Relaxed point defects in Zn2MgCdTe4 (I-4)

Each is one defect in a periodic cell, named by the atoms that it adds and removes. Nearby atoms may have rearranged, and its site needn't be the most stable one. Unless it was free, the lattice is the bulk crystal's, which may come from another functional.

One Te vacancy (Cd8Mg8Te31Zn16), relaxed in r2SCAN+rVV10:
63
Lattice="-12.6157 0 0 0 -12.6157 0 18.9236 18.9236 12.4352" pbc="T T T"
Zn 0.045 -6.271 0.048
Mg -3.199 -9.519 0.067
Te -7.765 -7.877 1.52
Te -1.46 -7.885 1.518
Te -4.884 -4.701 1.544
Te 1.505 -4.645 1.535
Te -7.771 -1.611 1.516
Te -1.457 -1.577 1.512
Te 1.438 1.602 1.528
Te -4.954 1.539 1.573
Cd -3.181 -6.307 3.117
Cd 3.149 -6.308 3.135
Zn -6.326 -3.142 3.112
Zn 0.014 -3.08 3.115
Cd -3.157 -0.004 3.128
Cd 3.172 0.008 3.105
Zn -0.018 3.173 3.089
Zn -6.427 3.134 3.169
Te -1.571 -4.55 4.646
Te 4.729 -4.572 4.707
Te -4.791 -1.683 4.702
Te -1.559 1.739 4.686
Te -4.793 4.586 4.679
Te 1.501 4.614 4.685
Te 1.523 -1.595 4.761
Te 4.539 1.778 4.825
Zn -3.142 -3.104 6.208
Mg 6.271 0.089 6.199
Zn 9.474 3.219 6.232
Mg -0.082 6.321 6.212
Mg 6.248 6.278 6.243
Zn 3.082 9.459 6.219
Mg 0.108 0.267 6.353
Zn 2.69 3.038 6.499
Te 8.043 1.562 7.742
Te 4.475 4.676 7.737
Te 8.058 7.842 7.734
Te 4.607 11.049 7.736
Te 10.963 11.138 7.718
Te 11.006 4.651 7.797
Te 1.705 7.832 7.75
Cd 0.676 2.751 8.466
Cd 6.314 3.178 9.253
Zn 9.522 6.248 9.297
Cd 6.369 9.445 9.332
Cd 12.587 9.432 9.264
Zn 3.139 6.264 9.375
Zn 9.546 12.676 9.354
Zn 3.479 12.249 9.704
Te 11.268 14.185 10.642
Te 14.111 4.715 10.705
Te 7.904 4.855 10.871
Te 11.021 7.741 10.886
Te 4.7 7.764 10.893
Te 14.153 11.124 10.941
Te 7.93 11.228 10.889
Te 4.738 14.114 10.938
Zn 12.631 6.212 12.347
Mg 9.572 15.719 12.284
Zn 6.316 6.317 12.413
Mg 9.457 9.468 12.42
Zn 12.548 12.709 12.398
Mg 15.688 15.829 12.412
